Relaxed structures from a DFT study of Te at the Σ5 (310)[001] symmetric tilt grain boundary in fcc Ag

They can include metastable forms and reference structures, such as a clean host or a free molecule. Learned potentials proposed many of the starting structures, and made any amorphous part.

A periodic cell (Ag159Te), relaxed in r2SCAN with the first 24 atoms held:
160
Lattice="8.2101 6.4907 0 -8.2101 6.4907 0 0 0 26.7494" pbc="T T T"
Ag -1.026 2.141 0
Ag -3.079 4.255 0
Ag 1.026 4.256 0
Ag 5.131 4.255 0
Ag -5.131 8.632 0
Ag -1.026 8.632 0
Ag 3.079 8.632 0
Ag 1.026 10.746 0
Ag -7.184 6.846 1.324
Ag -3.079 6.845 1.324
Ag 1.026 6.845 1.324
Ag 5.131 6.845 1.324
Ag -5.131 4.858 1.803
Ag -1.026 4.858 1.803
Ag 3.079 4.858 1.803
Ag -1.026 11.349 1.803
Ag -5.131 4.858 24.947
Ag -1.026 4.858 24.947
Ag 3.079 4.858 24.947
Ag -1.026 11.349 24.947
Ag -7.184 6.846 25.425
Ag -3.079 6.845 25.425
Ag 1.026 6.845 25.425
Ag 5.131 6.845 25.425
Ag -3.079 2.908 2.423
Ag 1.023 2.908 2.415
Ag -3.081 9.4 2.421
Ag 1.027 9.398 2.415
Ag -1.025 1.001 3.114
Ag -5.133 7.49 3.114
Ag -1.028 7.49 3.115
Ag 3.077 7.492 3.112
Ag -3.083 5.483 3.776
Ag 1.023 5.487 3.775
Ag 5.13 5.486 3.77
Ag 1.024 11.976 3.776
Ag -1.026 3.56 4.402
Ag 3.073 3.561 4.397
Ag -1.027 10.054 4.394
Ag 3.075 10.053 4.401
Ag 1.024 1.614 5.036
Ag -3.083 8.102 5.032
Ag 1.021 8.107 5.031
Ag 5.129 8.107 5.035
Ag -5.133 6.153 5.705
Ag -1.029 6.154 5.704
Ag 3.078 6.155 5.7
Ag 7.178 6.156 5.7
Ag 1.014 4.197 6.346
Ag 5.128 4.195 6.339
Ag 1.03 10.691 6.343
Ag -3.082 4.205 6.352
Ag -1.038 2.257 6.992
Ag -5.133 8.743 6.986
Ag -1.031 8.747 6.984
Ag 3.084 8.752 6.991
Ag -7.188 6.806 7.63
Ag -3.08 6.795 7.64
Ag 1.02 6.807 7.628
Ag 5.124 6.816 7.626
Ag -1.04 4.849 8.303
Ag 3.033 4.845 8.267
Ag -5.125 4.853 8.305
Ag -0.992 11.341 8.269
Ag 1.024 2.908 8.938
Ag -3.081 9.355 8.928
Ag 1.02 9.403 8.938
Ag -3.085 2.92 8.964
Ag -0.988 1.029 9.585
Ag -5.125 7.475 9.584
Ag -1.038 7.471 9.583
Ag 3.033 7.526 9.588
Ag 0.985 5.484 10.207
Ag 1.058 11.982 10.214
Ag -3.082 5.479 10.262
Te 5.119 5.435 10.394
Ag -1.023 3.579 10.945
Ag 2.977 3.536 10.968
Ag -0.934 10.03 10.964
Ag 3.067 10.076 10.954
Ag 1.034 1.635 11.575
Ag -3.081 8.1 11.582
Ag 1.008 8.123 11.574
Ag 5.127 8.214 11.647
Ag -5.148 6.133 12.065
Ag -1.018 6.126 12.066
Ag 2.923 6.144 12.11
Ag 7.322 6.154 12.107
Ag -0.993 2.26 13.397
Ag -3.089 4.344 13.38
Ag -5.125 8.717 13.398
Ag -1.038 8.718 13.395
Ag 3.04 8.744 13.398
Ag 1.009 10.854 13.444
Ag 1.042 4.354 13.469
Ag 5.127 4.299 13.746
Ag -5.125 6.126 14.716
Ag -1.034 6.126 14.716
Ag 3.083 6.166 14.748
Ag 7.181 6.169 14.747
Ag 1.035 1.631 15.211
Ag -3.08 8.112 15.208
Ag 1.014 8.117 15.211
Ag 5.13 8.149 15.179
Ag -1.019 3.578 15.829
Ag 3.067 3.586 15.828
Ag -1.02 10.078 15.825
Ag 3.068 10.069 15.829
Ag -3.079 5.481 16.516
Ag 1.019 5.492 16.526
Ag 5.131 5.505 16.538
Ag 1.032 11.984 16.525
Ag -1.03 1.01 17.198
Ag -5.128 7.489 17.178
Ag -1.033 7.488 17.18
Ag 3.076 7.5 17.198
Ag -3.078 2.922 17.798
Ag 1.031 2.923 17.808
Ag -3.079 9.416 17.807
Ag 1.018 9.413 17.805
Ag -5.13 4.866 18.446
Ag -1.03 4.865 18.447
Ag 3.076 4.87 18.449
Ag -1.025 11.358 18.448
Ag -7.181 6.821 19.116
Ag -3.08 6.819 19.112
Ag 1.022 6.819 19.116
Ag 5.131 6.82 19.121
Ag -1.025 2.282 19.765
Ag -5.132 8.768 19.759
Ag -1.027 8.768 19.76
Ag 3.077 8.77 19.765
Ag -3.078 4.217 20.395
Ag 1.025 4.22 20.397
Ag 5.131 4.221 20.396
Ag 1.026 10.711 20.396
Ag -5.13 6.169 21.043
Ag -1.028 6.17 21.044
Ag 3.075 6.17 21.046
Ag 7.186 6.172 21.045
Ag 1.027 1.629 21.714
Ag -3.078 8.121 21.711
Ag 1.024 8.12 21.714
Ag 5.133 8.121 21.714
Ag 3.078 3.575 22.348
Ag -1.027 10.065 22.348
Ag -1.026 3.575 22.352
Ag 3.078 10.066 22.35
Ag -3.078 5.495 22.969
Ag 1.027 5.496 22.972
Ag 5.132 5.496 22.97
Ag 1.028 11.986 22.972
Ag -1.026 1.01 23.639
Ag -5.131 7.5 23.637
Ag -1.028 7.499 23.637
Ag 3.079 7.5 23.639
Ag -3.078 2.913 24.33
Ag 1.029 2.913 24.33
Ag -3.077 9.405 24.328
Ag 1.026 9.403 24.332

A periodic cell (Ag159Te), relaxed in r2SCAN with the first 24 atoms held:
160
Lattice="8.2101 6.4907 0 -8.2101 6.4907 0 0 0 26.7494" pbc="T T T"
Ag -1.026 2.141 0
Ag -3.079 4.255 0
Ag 1.026 4.256 0
Ag 5.131 4.255 0
Ag -5.131 8.632 0
Ag -1.026 8.632 0
Ag 3.079 8.632 0
Ag 1.026 10.746 0
Ag -7.184 6.846 1.324
Ag -3.079 6.845 1.324
Ag 1.026 6.845 1.324
Ag 5.131 6.845 1.324
Ag -5.131 4.858 1.803
Ag -1.026 4.858 1.803
Ag 3.079 4.858 1.803
Ag -1.026 11.349 1.803
Ag -5.131 4.858 24.947
Ag -1.026 4.858 24.947
Ag 3.079 4.858 24.947
Ag -1.026 11.349 24.947
Ag -7.184 6.846 25.425
Ag -3.079 6.845 25.425
Ag 1.026 6.845 25.425
Ag 5.131 6.845 25.425
Ag -3.079 2.907 2.419
Ag 1.019 2.907 2.42
Ag -3.084 9.4 2.416
Ag 1.033 9.401 2.417
Ag -1.028 0.996 3.118
Ag -5.134 7.494 3.111
Ag -1.025 7.498 3.105
Ag 3.08 7.493 3.109
Ag -3.079 5.484 3.774
Ag 1.023 5.485 3.772
Ag 5.126 5.487 3.777
Ag 1.029 11.976 3.777
Ag -1.029 3.557 4.4
Ag 3.073 3.563 4.397
Ag -1.026 10.065 4.386
Ag 3.08 10.052 4.402
Ag 1.026 1.615 5.04
Ag -3.083 8.109 5.029
Ag 1.026 8.112 5.027
Ag 5.128 8.107 5.042
Ag -5.137 6.15 5.699
Ag -1.028 6.147 5.695
Ag 3.082 6.153 5.694
Ag 7.183 6.154 5.71
Ag -3.082 4.196 6.354
Ag 1.022 4.197 6.352
Ag 5.124 4.213 6.356
Ag 1.027 10.703 6.356
Ag -1.028 8.789 6.927
Ag -1.025 2.245 6.991
Ag -5.132 8.752 6.991
Ag 3.072 8.753 6.994
Ag -7.177 6.804 7.645
Ag -3.124 6.786 7.604
Ag 1.064 6.789 7.605
Ag 5.12 6.807 7.644
Ag -1.026 4.791 8.295
Ag -5.125 4.863 8.323
Ag 3.069 4.865 8.32
Ag -1.03 11.364 8.323
Ag -3.093 2.901 8.957
Ag 1.036 2.896 8.955
Ag -3.132 9.457 8.953
Ag 1.075 9.459 8.952
Ag -1.028 0.995 9.578
Ag -5.134 7.48 9.601
Te -1.019 7.514 9.641
Ag 3.077 7.484 9.605
Ag -3.127 5.41 10.308
Ag 1.07 5.405 10.308
Ag 5.135 5.51 10.256
Ag 1.015 11.996 10.259
Ag -1.026 3.54 10.941
Ag 3.104 3.576 10.979
Ag 3.051 10.068 10.974
Ag -1.033 10.153 11.058
Ag 1.028 1.649 11.582
Ag 5.122 8.144 11.581
Ag -3.129 8.129 11.686
Ag 1.073 8.144 11.697
Ag -5.158 6.141 12.079
Ag -1.028 6.065 12.133
Ag 3.103 6.146 12.081
Ag 7.177 6.206 12.072
Ag -1.031 2.26 13.4
Ag 5.14 4.347 13.381
Ag -3.086 4.377 13.4
Ag 1.028 4.371 13.393
Ag -5.172 8.741 13.423
Ag -1.034 8.72 13.441
Ag 3.121 8.75 13.423
Ag 1.011 10.837 13.387
Ag -5.145 6.129 14.725
Ag 3.094 6.135 14.725
Ag 7.184 6.129 14.719
Ag -1.031 6.145 14.756
Ag 1.009 1.63 15.212
Ag -3.099 8.12 15.203
Ag 1.041 8.124 15.196
Ag 5.146 8.121 15.212
Ag -1.027 3.584 15.839
Ag 3.067 3.583 15.838
Ag -1.031 10.07 15.847
Ag 3.086 10.074 15.839
Ag -3.087 5.49 16.528
Ag 1.033 5.494 16.527
Ag 5.135 5.48 16.52
Ag 1.022 11.97 16.519
Ag -1.028 0.993 17.185
Ag -5.143 7.487 17.182
Ag -1.028 7.492 17.192
Ag 3.083 7.488 17.181
Ag -3.076 2.922 17.812
Ag 1.024 2.921 17.811
Ag -3.086 9.404 17.804
Ag 1.03 9.406 17.803
Ag -1.026 4.872 18.447
Ag 3.079 4.865 18.449
Ag -5.136 4.866 18.45
Ag -1.026 11.353 18.453
Ag -7.186 6.815 19.114
Ag -3.084 6.818 19.118
Ag 1.03 6.818 19.118
Ag 5.132 6.816 19.113
Ag -1.026 2.276 19.764
Ag -5.135 8.765 19.763
Ag -1.028 8.764 19.764
Ag 3.079 8.767 19.761
Ag -3.078 4.219 20.396
Ag 1.024 4.218 20.398
Ag 5.13 4.215 20.397
Ag 1.027 10.705 20.396
Ag -5.134 6.168 21.045
Ag -1.027 6.169 21.044
Ag 3.081 6.168 21.045
Ag 7.183 6.169 21.045
Ag 1.026 1.628 21.711
Ag -3.08 8.12 21.715
Ag 1.027 8.118 21.714
Ag 5.131 8.119 21.711
Ag 3.076 3.572 22.349
Ag 3.079 10.065 22.349
Ag -1.027 3.574 22.351
Ag -1.026 10.063 22.353
Ag -3.078 5.496 22.971
Ag 1.027 5.495 22.971
Ag 5.133 5.494 22.972
Ag 1.026 11.984 22.971
Ag -1.026 1.008 23.638
Ag -5.133 7.498 23.636
Ag -1.028 7.499 23.639
Ag 3.079 7.5 23.639
Ag -3.079 2.912 24.33
Ag 1.027 2.912 24.329
Ag -3.079 9.404 24.332
Ag 1.027 9.403 24.332

A slab (Ag160Te), relaxed in r2SCAN with the first 24 atoms held:
161
Lattice="8.2101 6.4907 0 -8.2101 6.4907 0 0 0 38.35" pbc="T T F"
Ag -5.134 4.865 18.027
Ag -1.029 4.865 18.027
Ag 3.076 4.865 18.027
Ag -1.029 11.356 18.027
Ag -7.186 6.85 18.503
Ag -3.081 6.85 18.503
Ag 1.024 6.85 18.503
Ag 5.129 6.85 18.503
Ag -1.029 2.144 19.806
Ag -3.081 4.26 19.82
Ag 1.024 4.26 19.82
Ag 5.129 4.26 19.82
Ag -5.134 8.636 19.806
Ag -1.029 8.635 19.806
Ag 3.076 8.635 19.806
Ag 1.024 10.751 19.82
Ag -7.186 6.856 21.146
Ag -3.081 6.855 21.146
Ag 1.024 6.855 21.146
Ag 5.129 6.855 21.146
Ag -5.134 4.872 21.617
Ag -1.029 4.872 21.617
Ag 3.076 4.873 21.617
Ag -1.029 11.363 21.617
Ag -1.029 2.331 6.472
Ag -5.133 8.821 6.471
Ag -1.029 8.822 6.47
Ag 3.075 8.822 6.469
Ag -3.082 4.23 7.041
Ag 1.023 4.229 7.042
Ag 5.128 4.23 7.041
Ag 1.023 10.72 7.04
Ag -5.134 6.154 7.585
Ag -1.029 6.154 7.585
Ag 3.075 6.154 7.586
Ag 7.18 6.154 7.587
Ag 1.024 1.571 8.22
Ag -3.081 8.062 8.22
Ag 1.023 8.062 8.219
Ag 5.127 8.062 8.219
Ag -1.029 3.594 8.944
Ag 3.075 3.594 8.944
Ag -1.029 10.085 8.943
Ag 3.076 10.085 8.943
Ag -3.081 5.542 9.578
Ag 1.024 5.543 9.578
Ag 5.128 5.542 9.578
Ag 1.024 12.033 9.578
Ag -1.029 0.988 10.207
Ag -5.135 7.478 10.208
Ag -1.029 7.478 10.208
Ag 3.075 7.478 10.208
Ag -3.081 2.918 10.86
Ag 1.024 2.918 10.861
Ag -3.081 9.409 10.86
Ag 1.024 9.409 10.86
Ag -5.133 4.869 11.516
Ag -1.027 4.868 11.517
Ag 3.076 4.868 11.517
Ag -1.028 11.36 11.516
Ag -7.186 6.818 12.168
Ag -3.08 6.819 12.168
Ag 1.025 6.819 12.17
Ag 5.129 6.819 12.167
Ag -1.027 2.274 12.816
Ag -5.132 8.764 12.816
Ag -1.026 8.765 12.815
Ag 3.078 8.765 12.816
Ag -3.08 4.217 13.463
Ag 1.026 4.217 13.465
Ag 5.13 4.217 13.463
Ag 1.025 10.708 13.463
Ag -5.132 6.169 14.111
Ag -1.027 6.169 14.111
Ag 3.079 6.169 14.111
Ag 7.182 6.169 14.111
Ag 1.025 1.629 14.77
Ag -3.079 8.12 14.77
Ag 1.025 8.12 14.773
Ag 5.129 8.119 14.77
Ag -1.03 3.577 15.418
Ag 3.076 3.577 15.418
Ag -1.028 10.068 15.418
Ag 3.077 10.068 15.417
Ag -3.081 5.499 16.044
Ag 1.024 5.498 16.045
Ag 5.129 5.498 16.045
Ag 1.023 11.99 16.044
Ag -1.028 1.013 16.703
Ag -5.134 7.502 16.702
Ag -1.029 7.501 16.703
Ag 3.077 7.502 16.705
Ag -3.082 2.917 17.393
Ag 1.024 2.916 17.393
Ag -3.081 9.406 17.392
Ag 1.025 9.408 17.393
Ag -3.079 2.924 22.244
Ag 1.023 2.925 22.245
Ag -3.087 9.415 22.243
Ag 1.022 9.413 22.243
Ag -1.028 1.017 22.932
Ag -5.135 7.506 22.936
Ag -1.029 7.511 22.936
Ag 3.075 7.513 22.934
Ag -3.082 5.503 23.603
Ag 1.026 5.505 23.606
Ag 5.131 5.503 23.602
Ag 1.023 11.994 23.605
Ag -1.026 3.582 24.23
Ag 3.074 3.58 24.232
Ag -1.026 10.072 24.226
Ag 3.075 10.073 24.223
Ag 1.024 1.635 24.868
Ag -3.084 8.127 24.861
Ag 1.024 8.13 24.876
Ag 5.13 8.126 24.86
Ag -5.136 6.174 25.534
Ag -1.03 6.181 25.526
Ag 3.077 6.18 25.525
Ag 7.182 6.175 25.537
Ag -3.082 4.224 26.179
Ag 1.02 4.229 26.189
Ag 5.127 4.225 26.18
Ag 1.022 10.712 26.187
Ag -1.032 2.272 26.825
Ag -5.137 8.763 26.825
Ag -1.047 8.775 26.828
Ag 3.091 8.776 26.83
Ag -7.19 6.81 27.48
Ag -3.087 6.821 27.471
Ag 1.021 6.836 27.468
Ag 5.129 6.822 27.468
Ag -5.132 4.88 28.142
Ag -1.037 4.879 28.131
Ag 3.078 4.879 28.132
Ag -1.037 11.371 28.141
Ag 1.02 2.926 28.763
Ag -3.056 2.951 28.786
Ag -3.113 9.441 28.788
Ag 1.022 9.459 28.769
Ag -1.018 0.997 29.408
Ag -5.151 7.488 29.409
Ag -1.032 7.494 29.398
Ag 3.072 7.495 29.396
Ag 1.021 5.514 30.005
Ag -3.064 5.475 30.115
Ag 5.107 5.477 30.111
Ag 1.021 11.99 30.145
Ag -1.082 3.517 30.801
Ag 3.126 3.515 30.803
Ag -1.051 10.06 30.754
Ag 3.091 10.06 30.752
Ag -3.028 8.074 31.31
Ag 5.071 8.076 31.309
Ag 1.021 8.186 31.288
Ag 1.021 1.617 31.416
Ag -5.106 6.216 31.876
Ag -0.985 6.21 31.914
Ag 3.028 6.212 31.913
Ag 7.149 6.215 31.874
Te 1.024 4.269 32.733

A slab (Ag159Te), relaxed in r2SCAN with the first 24 atoms held:
160
Lattice="8.2101 6.4907 0 -8.2101 6.4907 0 0 0 38.35" pbc="T T F"
Ag -5.134 4.865 18.027
Ag -1.029 4.865 18.027
Ag 3.076 4.865 18.027
Ag -1.029 11.356 18.027
Ag -7.186 6.85 18.503
Ag -3.081 6.85 18.503
Ag 1.024 6.85 18.503
Ag 5.129 6.85 18.503
Ag -1.029 2.144 19.806
Ag -3.081 4.26 19.82
Ag 1.024 4.26 19.82
Ag 5.129 4.26 19.82
Ag -5.134 8.636 19.806
Ag -1.029 8.635 19.806
Ag 3.076 8.635 19.806
Ag 1.024 10.751 19.82
Ag -7.186 6.856 21.146
Ag -3.081 6.855 21.146
Ag 1.024 6.855 21.146
Ag 5.129 6.855 21.146
Ag -5.134 4.872 21.617
Ag -1.029 4.872 21.617
Ag 3.076 4.873 21.617
Ag -1.029 11.363 21.617
Ag -1.03 2.333 6.468
Ag -5.134 8.824 6.468
Ag -1.03 8.823 6.47
Ag 3.075 8.824 6.466
Ag -3.083 4.232 7.037
Ag 1.022 4.231 7.04
Ag 5.128 4.232 7.04
Ag 1.022 10.722 7.039
Ag -5.135 6.156 7.584
Ag -1.03 6.156 7.584
Ag 3.075 6.156 7.584
Ag 7.18 6.156 7.585
Ag 1.022 1.573 8.217
Ag -3.083 8.064 8.219
Ag 1.023 8.064 8.217
Ag 5.127 8.064 8.217
Ag -1.031 3.596 8.941
Ag 3.075 3.596 8.941
Ag -1.03 10.086 8.942
Ag 3.075 10.086 8.94
Ag -3.082 5.544 9.576
Ag 1.023 5.544 9.576
Ag 5.128 5.544 9.577
Ag 1.023 12.035 9.576
Ag -1.031 0.989 10.206
Ag -5.136 7.48 10.206
Ag -1.03 7.479 10.206
Ag 3.075 7.481 10.207
Ag -3.082 2.92 10.858
Ag 1.023 2.92 10.858
Ag -3.082 9.411 10.859
Ag 1.024 9.411 10.858
Ag -5.134 4.87 11.514
Ag -1.029 4.869 11.515
Ag 3.077 4.87 11.515
Ag -1.029 11.362 11.515
Ag -7.187 6.82 12.167
Ag -3.082 6.82 12.167
Ag 1.024 6.82 12.167
Ag 5.129 6.821 12.168
Ag -1.028 2.275 12.814
Ag -5.133 8.766 12.815
Ag -1.027 8.766 12.813
Ag 3.078 8.766 12.816
Ag -3.081 4.218 13.462
Ag 1.025 4.218 13.462
Ag 5.13 4.218 13.462
Ag 1.025 10.709 13.461
Ag -5.132 6.17 14.109
Ag -1.027 6.17 14.108
Ag 3.077 6.17 14.111
Ag 7.183 6.17 14.111
Ag 1.024 1.63 14.77
Ag -3.08 8.12 14.769
Ag 1.024 8.122 14.77
Ag 5.129 8.121 14.771
Ag -1.03 3.579 15.416
Ag 3.076 3.579 15.417
Ag -1.029 10.068 15.417
Ag 3.076 10.069 15.418
Ag -3.082 5.499 16.044
Ag 1.023 5.5 16.044
Ag 5.129 5.499 16.044
Ag 1.024 11.989 16.044
Ag -1.028 1.012 16.702
Ag -5.134 7.502 16.701
Ag -1.029 7.5 16.7
Ag 3.076 7.502 16.701
Ag -3.081 2.916 17.392
Ag 1.023 2.917 17.392
Ag -3.081 9.407 17.392
Ag 1.023 9.407 17.393
Ag -3.079 2.925 22.247
Ag 1.017 2.927 22.248
Ag -3.085 9.414 22.243
Ag 1.026 9.414 22.245
Ag -1.028 1.017 22.939
Ag -5.134 7.511 22.931
Ag -1.03 7.512 22.932
Ag 3.077 7.509 22.934
Ag -3.078 5.504 23.607
Ag 1.022 5.504 23.607
Ag 5.129 5.503 23.604
Ag 1.026 11.993 23.605
Ag -1.027 3.58 24.246
Ag 3.073 3.581 24.227
Ag -1.028 10.075 24.223
Ag 3.08 10.071 24.228
Ag 1.024 1.633 24.864
Ag -3.083 8.126 24.865
Ag 1.025 8.126 24.862
Ag 5.131 8.127 24.863
Ag -5.135 6.179 25.529
Ag -1.029 6.177 25.53
Ag 3.078 6.178 25.528
Ag 7.18 6.179 25.535
Ag -3.091 4.227 26.194
Ag 1.031 4.225 26.196
Ag 5.125 4.224 26.182
Ag 1.024 10.716 26.179
Ag -1.031 2.276 26.836
Ag -5.135 8.766 26.821
Ag -1.031 8.768 26.812
Ag 3.075 8.766 26.822
Ag -7.192 6.815 27.482
Ag -3.086 6.822 27.475
Ag 1.023 6.822 27.477
Ag 5.13 6.814 27.481
Ag -5.148 4.889 28.147
Ag -1.029 4.899 28.132
Ag 3.085 4.888 28.148
Ag -1.032 11.367 28.132
Ag -3.076 2.936 28.773
Ag 1.015 2.937 28.773
Ag -3.082 9.442 28.765
Ag 1.018 9.443 28.766
Ag -1.032 0.975 29.404
Ag -5.145 7.488 29.399
Ag -1.032 7.525 29.4
Ag 3.084 7.487 29.399
Ag 5.11 5.448 30.145
Ag -3.075 5.475 30.101
Ag 1.014 5.475 30.103
Ag 1.038 11.938 30.144
Ag -1.032 3.592 30.729
Ag 3.038 3.542 30.758
Ag -1.031 10.047 30.802
Ag 3.11 10.032 30.756
Ag 1.022 1.627 31.321
Ag -3.091 8.136 31.292
Ag 1.029 8.136 31.292
Ag 5.125 8.117 31.321
Ag -5.082 6.214 31.872
Ag -1.03 6.245 31.864
Ag 3.019 6.216 31.873
Te 7.181 6.219 32.145

A slab (Ag160Te), relaxed in r2SCAN with the first 24 atoms held:
161
Lattice="8.2101 6.4907 0 -8.2101 6.4907 0 0 0 38.35" pbc="T T F"
Ag -5.134 4.865 18.027
Ag -1.029 4.865 18.027
Ag 3.076 4.865 18.027
Ag -1.029 11.356 18.027
Ag -7.186 6.85 18.503
Ag -3.081 6.85 18.503
Ag 1.024 6.85 18.503
Ag 5.129 6.85 18.503
Ag -1.029 2.144 19.806
Ag -3.081 4.26 19.82
Ag 1.024 4.26 19.82
Ag 5.129 4.26 19.82
Ag -5.134 8.636 19.806
Ag -1.029 8.635 19.806
Ag 3.076 8.635 19.806
Ag 1.024 10.751 19.82
Ag -7.186 6.856 21.146
Ag -3.081 6.855 21.146
Ag 1.024 6.855 21.146
Ag 5.129 6.855 21.146
Ag -5.134 4.872 21.617
Ag -1.029 4.872 21.617
Ag 3.076 4.873 21.617
Ag -1.029 11.363 21.617
Ag -1.031 2.333 6.47
Ag -5.135 8.823 6.469
Ag -1.029 8.822 6.469
Ag 3.075 8.823 6.465
Ag -3.083 4.231 7.039
Ag 1.022 4.231 7.04
Ag 5.128 4.231 7.04
Ag 1.023 10.721 7.039
Ag -5.136 6.155 7.585
Ag -1.03 6.155 7.584
Ag 3.075 6.155 7.583
Ag 7.18 6.155 7.585
Ag 1.022 1.573 8.219
Ag -3.083 8.063 8.219
Ag 1.023 8.062 8.216
Ag 5.126 8.063 8.217
Ag -1.031 3.596 8.942
Ag 3.075 3.595 8.942
Ag -1.03 10.086 8.942
Ag 3.075 10.085 8.941
Ag -3.082 5.543 9.577
Ag 1.023 5.544 9.577
Ag 5.128 5.544 9.577
Ag 1.022 12.034 9.577
Ag -1.031 0.989 10.206
Ag -5.136 7.479 10.208
Ag -1.03 7.479 10.205
Ag 3.075 7.479 10.206
Ag -3.082 2.92 10.858
Ag 1.023 2.919 10.859
Ag -3.082 9.41 10.859
Ag 1.023 9.409 10.858
Ag -5.134 4.869 11.515
Ag -1.029 4.87 11.516
Ag 3.076 4.869 11.515
Ag -1.029 11.36 11.516
Ag -7.187 6.82 12.168
Ag -3.081 6.82 12.167
Ag 1.024 6.82 12.167
Ag 5.129 6.82 12.167
Ag -1.028 2.275 12.815
Ag -5.133 8.766 12.815
Ag -1.028 8.765 12.814
Ag 3.077 8.765 12.815
Ag -3.081 4.218 13.461
Ag 1.024 4.217 13.463
Ag 5.13 4.218 13.463
Ag 1.025 10.708 13.461
Ag -5.133 6.171 14.11
Ag -1.027 6.169 14.111
Ag 3.078 6.168 14.11
Ag 7.182 6.169 14.111
Ag 1.024 1.629 14.77
Ag -3.08 8.12 14.77
Ag 1.025 8.12 14.769
Ag 5.13 8.12 14.769
Ag -1.03 3.578 15.417
Ag 3.075 3.576 15.417
Ag -1.029 10.068 15.417
Ag 3.076 10.069 15.418
Ag -3.082 5.499 16.044
Ag 1.024 5.499 16.045
Ag 5.128 5.499 16.045
Ag 1.024 11.99 16.043
Ag -1.029 1.012 16.703
Ag -5.133 7.503 16.704
Ag -1.029 7.501 16.701
Ag 3.076 7.502 16.701
Ag -3.081 2.916 17.392
Ag 1.024 2.917 17.392
Ag -3.08 9.408 17.391
Ag 1.024 9.406 17.39
Ag -3.083 2.923 22.24
Ag 1.022 2.924 22.247
Ag -3.081 9.415 22.245
Ag 1.023 9.414 22.24
Ag -1.028 1.018 22.934
Ag -5.134 7.51 22.932
Ag -1.031 7.509 22.933
Ag 3.076 7.503 22.938
Ag -3.081 5.501 23.605
Ag 1.026 5.504 23.608
Ag 5.129 5.504 23.607
Ag 1.024 11.992 23.603
Ag -1.028 3.582 24.228
Ag 3.078 3.582 24.232
Ag -1.028 10.073 24.229
Ag 3.077 10.069 24.227
Ag 1.029 1.633 24.865
Ag -3.085 8.123 24.866
Ag 1.025 8.128 24.858
Ag 5.129 8.127 24.855
Ag -5.134 6.176 25.536
Ag -1.03 6.178 25.531
Ag 7.183 6.177 25.533
Ag 3.076 6.175 25.552
Ag -3.086 4.227 26.187
Ag 1.027 4.222 26.184
Ag 5.122 4.222 26.186
Ag 1.025 10.717 26.19
Ag -1.024 2.277 26.819
Ag -5.136 8.768 26.832
Ag -1.036 8.769 26.818
Ag 3.075 8.768 26.823
Ag -7.189 6.822 27.48
Ag -3.084 6.823 27.48
Ag 1.014 6.824 27.468
Ag 5.134 6.825 27.47
Ag -5.136 4.883 28.147
Ag -1.024 4.884 28.127
Ag -1.039 11.376 28.126
Ag 3.074 4.862 28.167
Ag -3.079 2.935 28.751
Ag 1.035 2.933 28.79
Ag -3.098 9.424 28.791
Ag 1.015 9.425 28.753
Ag -0.997 1.005 29.416
Ag -5.137 7.472 29.408
Ag -1.067 7.495 29.416
Ag 3.072 7.492 29.39
Ag -3.086 5.469 30.107
Ag 1.027 5.493 30.091
Ag 5.119 5.495 30.091
Ag 1.024 11.962 30.108
Ag -1.039 3.572 30.729
Ag 3.072 10.045 30.742
Ag -1.025 10.064 30.728
Ag 3.072 3.62 30.808
Ag 1.004 8.136 31.292
Ag 5.142 8.137 31.292
Ag 0.956 1.64 31.391
Ag -3.017 8.13 31.392
Ag -5.134 6.101 31.922
Ag -0.999 6.188 31.869
Ag 7.145 6.19 31.869
Ag 3.073 6.284 31.88
Te -5.135 8.568 33.17
